Relaxed point defects in Hf2BN (Cmcm)

Each is one defect in a periodic cell, named by the atoms that it adds and removes. Nearby atoms may have rearranged, and its site needn't be the most stable one. Unless it was free, the lattice is the bulk crystal's, which may come from another functional.

Sn in place of one N atom (B18Hf36N17Sn), relaxed in r2SCAN:
72
Lattice="0 0 9.539 5.0027 -9.2581 0 20.0108 -18.5162 0" pbc="T T T"
N 21.638 -24.21 0.795
Hf 21.679 -22.006 0.795
B 18.286 -19.132 0.795
Hf 16.716 -17.196 0.795
N 13.381 -14.952 0.795
Hf 13.34 -12.748 0.795
Hf 10.005 -12.516 0.795
B 6.727 -9.873 0.795
B 10.005 -9.728 0.795
Hf 5.003 -8.291 0.795
Hf 8.297 -7.938 0.795
Sn 5.003 -5.846 0.795
N 20.011 -22.069 2.394
Hf 20.011 -19.897 2.417
Hf 16.652 -19.843 2.405
B 18.323 -18.132 2.398
B 15.008 -18.01 2.38
Hf 15.008 -14.965 2.369
N 11.728 -12.77 2.417
Hf 8.362 -10.585 2.405
B 6.69 -8.874 2.398
N 3.28 -3.512 2.417
Hf 11.898 -14.897 2.536
Hf 3.11 -5.638 2.536
Hf 5.003 -7.916 3.925
N 21.601 -24.236 4.039
Hf 21.664 -22.008 4.006
B 18.337 -19.019 3.985
Hf 16.681 -17.198 3.98
N 13.418 -14.978 4.039
Hf 10.005 -12.792 3.977
Hf 13.355 -12.75 4.006
B 6.677 -9.761 3.985
B 10.005 -9.698 3.984
Hf 8.332 -7.94 3.98
N 5.003 -5.701 4.005
N 20.011 -22.041 5.564
Hf 16.659 -19.845 5.564
Hf 20.011 -19.833 5.564
B 15.008 -18.034 5.564
B 18.352 -18.04 5.564
Hf 11.666 -14.951 5.564
Hf 15.008 -14.94 5.564
N 11.674 -12.789 5.564
Hf 8.354 -10.587 5.564
B 6.662 -8.782 5.564
Hf 3.342 -5.693 5.564
N 3.334 -3.531 5.564
N 21.601 -24.236 7.09
Hf 21.664 -22.008 7.123
B 18.337 -19.019 7.144
Hf 16.681 -17.198 7.149
N 13.418 -14.978 7.09
Hf 13.355 -12.75 7.123
B 6.677 -9.761 7.144
B 10.005 -9.698 7.145
Hf 8.332 -7.94 7.149
N 5.003 -5.701 7.124
Hf 10.005 -12.792 7.152
Hf 5.003 -7.916 7.204
Hf 11.898 -14.897 8.593
Hf 3.11 -5.638 8.593
N 20.011 -22.069 8.734
Hf 20.011 -19.897 8.712
Hf 16.652 -19.843 8.724
B 18.323 -18.132 8.731
B 15.008 -18.01 8.749
N 11.728 -12.77 8.712
Hf 8.362 -10.585 8.724
B 6.69 -8.874 8.731
N 3.28 -3.512 8.712
Hf 15.008 -14.965 8.76
